Relaxed structures: C2/c Y2GeO5(10-1) on C2/m Ga2O3(100)

1 cell of Y2GeO5(10-1) on 5 of Ga2O3(100), with [010] along [011]; the film is strained by +5.0% and −4.1% in the plane and −0.4% along its normal. The learned potential PET-MAD placed the film on the substrate, for up to three pairs of terminations. DFT then relaxed up to 6 Å on each side of the interface, with the rest of the substrate held and the rest of the film rigid, and the same atoms of each slab alone.

The interface (80 Ga, 16 Ge, 200 O and 32 Y atoms), relaxed in r2SCAN+rVV10:
328
Lattice="3.0397 5.807 0 -12.1587 5.807 0 0 0 57.6" pbc="T T F"
O -1.522 1.219 6.951
O -7.599 4.522 6.97
O -4.56 4.522 6.97
O -1.52 4.522 6.97
O 1.52 4.522 6.97
O -10.641 7.026 6.951
O -7.601 7.026 6.951
O -4.562 7.026 6.951
O -1.522 7.026 6.951
O -7.599 10.329 6.97
Ga -9.121 5.777 7.228
Ga -6.081 5.777 7.228
Ga -3.042 5.777 7.228
Ga -0.002 5.777 7.228
Ga -9.121 11.584 7.228
Ga -4.56 2.866 7.829
Ga -1.52 2.866 7.829
Ga -10.639 8.673 7.829
Ga -7.6 8.673 7.829
Ga -4.56 8.673 7.829
O -3.04 2.854 8.891
O -0.001 2.854 8.891
O -9.12 8.661 8.891
O -6.08 8.661 8.891
O -3.04 8.661 8.891
O -9.119 5.8 9.119
O -6.079 5.8 9.119
O -3.04 5.8 9.119
O 0 5.8 9.119
O -9.119 11.607 9.119
Ga -10.639 5.769 10.133
Ga -7.599 5.769 10.133
Ga -4.559 5.769 10.133
Ga -1.52 5.769 10.133
Ga 1.52 5.769 10.133
Ga -6.081 2.958 10.839
Ga -3.042 2.958 10.839
Ga -0.002 2.958 10.839
Ga -9.121 8.765 10.839
Ga -6.081 8.765 10.839
O -1.521 1.573 11.044
O -7.601 4.153 10.974
O -4.561 4.153 10.974
O -1.522 4.153 10.974
O 1.518 4.153 10.974
O -10.64 7.38 11.044
O -7.6 7.38 11.044
O -4.56 7.38 11.044
O -1.521 7.38 11.044
O -7.601 9.96 10.974
O -3.04 2.749 12.863
O 0 2.749 12.863
O -9.119 8.556 12.863
O -6.079 8.556 12.863
O -3.04 8.556 12.863
O 0 0.141 12.951
Ga -1.52 1.353 13.031
O -9.119 5.948 12.951
O -6.079 5.948 12.951
O -3.04 5.948 12.951
O 0 5.948 12.951
Ga -10.639 7.16 13.031
Ga -7.599 7.16 13.031
Ga -4.559 7.16 13.031
Ga -1.52 7.16 13.031
Ga -6.079 4.341 13.839
Ga -3.04 4.341 13.839
Ga 0 4.341 13.839
Ga -9.119 10.148 13.839
Ga -6.079 10.148 13.839
O -7.599 4.299 14.877
O -4.559 4.299 14.877
O -1.52 4.299 14.877
O 1.52 4.299 14.877
O -7.599 10.106 14.877
O -1.52 1.485 14.961
O -10.639 7.292 14.961
O -7.599 7.292 14.961
O -4.559 7.292 14.961
O -1.52 7.292 14.961
Ga 0 1.442 16
Ga -9.119 7.249 16
Ga -6.079 7.249 16
Ga -3.04 7.249 16
Ga 0 7.249 16
Ga -7.599 4.431 16.808
Ga -4.559 4.431 16.808
Ga -1.52 4.431 16.808
Ga 1.52 4.431 16.808
Ga -7.599 10.237 16.808
O -9.119 5.643 16.888
O -6.079 5.643 16.888
O -3.04 5.643 16.888
O 0 5.643 16.888
O -9.119 11.45 16.888
O -6.079 3.035 16.976
O -3.04 3.035 16.976
O 0 3.035 16.976
O -9.119 8.842 16.976
O -6.079 8.842 16.976
O -7.599 4.206 18.804
O -4.559 4.206 18.804
O -1.52 4.206 18.804
O 1.52 4.206 18.804
O -7.599 10.013 18.804
O -1.52 1.599 18.892
O -10.639 7.405 18.892
O -7.599 7.406 18.892
O -4.559 7.405 18.892
O -1.52 7.405 18.892
Ga -3.04 2.811 18.972
Ga 0 2.811 18.972
Ga -9.119 8.618 18.972
Ga -6.079 8.618 18.972
Ga -3.04 8.618 18.972
Ga -10.639 5.799 19.78
Ga -7.599 5.799 19.78
Ga -4.559 5.799 19.78
Ga -1.52 5.799 19.78
Ga 1.52 5.799 19.78
O -9.119 5.756 20.819
O -6.079 5.756 20.819
O -3.04 5.756 20.819
O 0 5.756 20.819
O -9.119 11.563 20.819
O -6.079 2.942 20.903
O -3.04 2.942 20.903
O 0 2.942 20.903
O -9.119 8.749 20.903
O -6.079 8.749 20.903
Ga -4.559 2.9 21.941
Ga -1.52 2.9 21.941
Ga -10.639 8.707 21.941
Ga -7.599 8.707 21.941
Ga -4.559 8.707 21.941
Ga 0 0.081 22.749
Ga -9.119 5.888 22.749
Ga -6.079 5.888 22.749
Ga -3.04 5.888 22.749
Ga 0 5.888 22.749
O -1.52 1.293 22.829
O -10.639 7.1 22.829
O -7.599 7.1 22.829
O -4.559 7.1 22.829
O -1.52 7.1 22.829
O -7.599 4.492 22.917
O -4.559 4.492 22.917
O -1.52 4.492 22.917
O 1.52 4.492 22.917
O -7.599 10.299 22.917
O 0.003 5.646 24.71
O -3.05 5.676 24.726
O -9.107 11.457 24.74
O -6.103 3.089 24.83
O -3.048 3.091 24.769
O 0.016 3.063 24.783
O -9.121 5.67 24.767
O -6.095 5.693 24.766
Ga -7.619 4.288 24.939
Ga -4.573 4.292 24.894
Ga -1.51 4.265 24.886
Ga 1.531 4.259 24.919
O -9.108 8.858 24.856
O -6.091 8.871 24.883
Ga -7.604 10.075 24.949
Ga -3.056 1.464 25.575
Ga 0.028 1.462 25.651
Ga -3.077 7.274 25.668
Ga -9.097 7.257 25.753
Ga -6.096 7.269 25.786
O -1.541 1.44 26.593
O -1.514 7.216 26.626
O -10.647 7.231 26.729
O -4.54 4.392 26.81
O -1.496 4.406 26.802
O -4.543 7.211 26.767
O -7.612 7.251 26.836
O -7.622 4.412 26.884
O 1.502 4.381 26.856
O -7.641 10.183 26.917
Ga -3.011 4.354 27.809
Ga -6.058 4.362 27.858
Ga -0.018 4.409 27.909
Ga -9.17 10.161 27.943
Ga -9.144 4.401 27.952
Ga -1.547 1.495 28.462
Ga -1.477 7.293 28.503
Ga -10.761 7.222 28.644
O -3.043 2.749 28.743
O -0.065 2.73 28.666
Ga -4.517 7.336 28.707
O -2.944 8.516 28.686
O -0.113 0.193 28.801
O 0.017 6.049 28.802
Ga -7.528 7.175 28.797
O -6.058 8.561 28.782
O -6.013 5.909 28.859
O -2.941 5.896 28.871
O -9.18 6.034 28.879
O -9.291 8.605 28.998
O -4.331 7.277 30.635
O -1.377 4.2 30.805
O -7.417 7.351 30.775
O 0.65 1.743 31.081
Y -3.324 5.149 31.084
Y -9.328 8.469 31.309
Ge -5.838 7.426 31.537
Ge -0.328 3.137 31.648
O -4.596 3.52 31.609
O -8.525 10.401 31.623
Y -6.591 4.095 32.44
Y 2.039 5.942 32.352
O 1.076 3.902 32.451
O -5.53 6.03 32.566
O -5.592 8.815 32.555
O -1.28 2.327 32.901
O -0.334 6.385 32.95
O -8.36 5.529 33.059
O -2.797 4.9 33.331
Y -3.495 2.749 33.397
O -8.513 8.347 33.447
Y -7.232 10.197 33.369
Ge -1.394 5.659 34.141
O -5.436 3.893 34.235
O -9.362 10.994 34.216
Ge -8.401 6.786 34.267
Y 1.426 3.299 34.699
Y -4.665 6.078 34.691
O -10.08 6.868 34.851
O -2.435 6.899 34.861
O -0.397 4.736 35.227
O -7.012 6.598 35.286
O -3.195 2.519 35.646
O -6.827 10.096 35.647
O -4.691 8.023 35.892
O -0.153 2.176 36.04
Y -5.529 2.938 36.185
Y -11.651 5.785 36.164
O -9.986 9.75 36.648
Ge -1.816 2.231 36.664
O -4.853 5.137 36.654
Ge -5.767 9.181 36.672
Y 0.053 4.669 37.488
Y -6.741 6.264 37.481
O 1.29 6.517 37.544
O -7.514 4.197 37.566
O -1.792 3.423 37.943
O -6.76 8.451 37.925
O -1.763 6.07 38.018
O -8.957 6.846 38.029
O -4.846 2.976 38.42
O -8.199 11.103 38.397
Y -3.606 4.825 38.472
Y -8.973 9.035 38.475
O 1.301 4.353 39.305
O -5.723 5.554 39.309
Ge -9.942 6.117 39.286
Ge -1.736 7.261 39.297
Y -1.06 0.745 39.774
Y -7.096 3.709 39.794
O -3.382 7.313 39.966
O -11.022 7.264 40.062
O -8.881 5.229 40.328
O -0.358 7.03 40.329
O -3.24 4.727 40.715
O -8.72 8.735 40.712
O -1.096 2.694 40.981
O -5.698 8.45 41.08
Y -5.023 6.249 41.248
Y 1.1 3.401 41.269
O -6.398 4.406 41.732
O 1.775 5.601 41.737
Ge -7.346 8.501 41.748
Ge -2.179 3.838 41.756
O -0.885 4.66 42.649
Y -8.517 5.133 42.572
Y -0.112 6.728 42.565
O -7.28 6.981 42.628
O -3.171 3.108 43.009
O -7.322 9.693 43.027
O -10.333 6.533 43.101
O -2.328 7.31 43.113
O 1.782 3.44 43.504
O -4.611 5.76 43.481
Y -5.384 3.692 43.559
Y -9.137 11.095 43.556
O -7.269 4.816 44.389
O 0.905 6.018 44.393
Ge -3.314 6.581 44.37
Ge -10.306 7.725 44.381
Y -0.468 4.172 44.878
Y -6.59 7.016 44.858
O 0.207 1.97 45.05
O -4.393 7.727 45.146
O -2.245 5.664 45.388
O -8.964 7.439 45.456
O -5.097 3.405 45.799
O -8.738 11.018 45.767
O -6.59 8.967 45.921
Y -1.425 0.891 46.337
O -2.059 3.163 46.307
Y -7.441 3.857 46.345
Ge -7.714 10.025 46.738
O 0.317 4.742 46.796
Ge -3.762 3.131 46.877
O -6.756 6.124 46.878
O -9.416 4.98 47.647
O -0.554 7.321 47.582
Y -1.875 5.452 47.662
Y -8.744 7.096 47.765
O -8.704 9.279 47.966
O -3.567 6.888 48.145
O -3.767 4.283 48.196
O 2.135 6.116 48.44
O -6.692 3.891 48.55
Y 1.237 4.101 48.603
Y -5.619 5.886 48.696
O -10.784 7.696 48.758
O -0.478 5.229 49.434
Ge -3.445 8.136 49.384
O -7.744 6.207 49.524
Ge 0.286 0.843 49.698
Y -2.983 1.442 49.778
Y -8.954 4.469 49.753
O -5.124 8.046 49.995
O -10.886 5.342 50.293
O -1.966 7.999 50.268
O -0.931 1.68 50.63

The strained slab of C2/c Y2GeO5(10-1) alone (16 Ge, 80 O and 32 Y atoms), relaxed in r2SCAN+rVV10:
128
Lattice="3.0397 5.807 0 -12.1587 5.807 0 0 0 33.6" pbc="T T F"
O 0.926 2.474 6.705
O -1.292 4.596 7.036
O -7.133 7.802 7.067
O -3.986 7.715 7.35
Y -9.172 8.535 7.527
Ge -0.287 3.311 7.642
Y -3.221 5.478 7.552
O -4.426 3.744 7.812
O -8.636 10.546 7.897
Ge -5.666 7.631 7.961
O -1.369 2.269 8.596
Y -6.541 4.068 8.637
Y 1.814 5.866 8.728
O -5.472 6.059 8.774
O 0.906 3.859 8.888
O -8.388 5.667 9.12
O -5.542 8.859 9.22
O -0.402 6.484 9.358
Y -3.424 2.861 9.566
O -2.748 4.977 9.665
O -8.569 8.444 9.729
Y -7.241 10.307 9.664
Ge -8.4 6.825 10.432
O -5.404 3.844 10.452
O 2.727 5.212 10.528
Ge -1.405 5.735 10.572
Y 1.43 3.266 10.988
Y -4.718 6.107 10.977
O -10.104 6.8 10.999
O -2.522 6.821 11.369
O -7.067 6.554 11.511
O -0.393 4.736 11.552
O -3.185 2.527 11.867
O -6.86 10.109 11.927
O -4.732 8.004 12.223
O -0.192 2.164 12.279
Y -11.682 5.796 12.443
Y -5.559 2.948 12.464
Ge -1.846 2.241 12.943
O -4.884 5.148 12.932
O -10.017 9.761 12.927
Ge -5.798 9.192 12.951
O -7.544 4.207 13.844
Y 0.022 4.68 13.766
Y -6.771 6.275 13.76
O 1.259 6.528 13.822
O -1.823 3.433 14.222
O -6.79 8.462 14.203
O -1.793 6.08 14.296
O -8.987 6.857 14.308
O -4.876 2.987 14.698
O -8.23 11.114 14.675
Y -3.637 4.835 14.751
Y -9.004 9.046 14.754
O 1.27 4.363 15.583
O -5.754 5.565 15.588
Ge -9.972 6.128 15.565
Ge -1.766 7.272 15.576
Y -1.09 0.756 16.053
Y -7.127 3.719 16.073
O -3.412 7.324 16.245
O -11.052 7.274 16.341
O -8.912 5.24 16.606
O -0.389 7.041 16.608
O -3.27 4.738 16.994
O -8.751 8.745 16.991
O -1.126 2.704 17.259
O -5.729 8.461 17.358
Y 1.069 3.412 17.547
Y -5.053 6.259 17.527
Ge -2.209 3.849 18.035
O -6.428 4.417 18.011
O 1.745 5.611 18.016
Ge -7.376 8.512 18.027
Y -0.143 6.738 18.843
O -0.916 4.671 18.928
Y -8.548 5.144 18.85
O -7.311 6.992 18.906
O -3.202 3.119 19.287
O -7.353 9.704 19.305
O -10.363 6.544 19.38
O -2.359 7.321 19.392
O 1.752 3.451 19.782
Y -5.415 3.703 19.838
O -4.641 5.771 19.759
Y -9.167 11.106 19.835
Ge -3.344 6.592 20.649
O -7.3 4.827 20.667
O 0.875 6.029 20.672
Ge -10.336 7.736 20.659
Y -6.62 7.027 21.137
Y -0.498 4.183 21.157
O 0.176 1.98 21.329
O -4.424 7.738 21.424
O -2.275 5.675 21.667
O -8.994 7.449 21.734
O -8.768 11.029 22.046
O -5.127 3.416 22.078
O -6.621 8.978 22.2
Y -1.456 0.901 22.615
O -2.09 3.174 22.585
Y -7.471 3.868 22.623
Ge -7.745 10.036 23.016
O 0.287 4.752 23.075
Ge -3.792 3.142 23.156
O -6.787 6.135 23.157
O -9.446 4.99 23.925
Y -1.906 5.463 23.94
O -0.584 7.332 23.86
Y -8.775 7.107 24.044
O -8.735 9.289 24.244
O -3.597 6.899 24.424
O -3.798 4.293 24.474
O 2.105 6.127 24.718
O -6.722 3.902 24.829
Y 1.207 4.112 24.881
Y -5.65 5.897 24.975
O -10.815 7.707 25.036
O -0.508 5.24 25.712
Ge -3.475 8.146 25.662
O -7.774 6.218 25.802
Ge 0.255 0.854 25.977
Y -8.984 4.48 26.032
Y -3.014 1.453 26.056
O -5.154 8.057 26.273
O -1.997 8.01 26.547
O -10.917 5.352 26.571
O -0.962 1.691 26.909
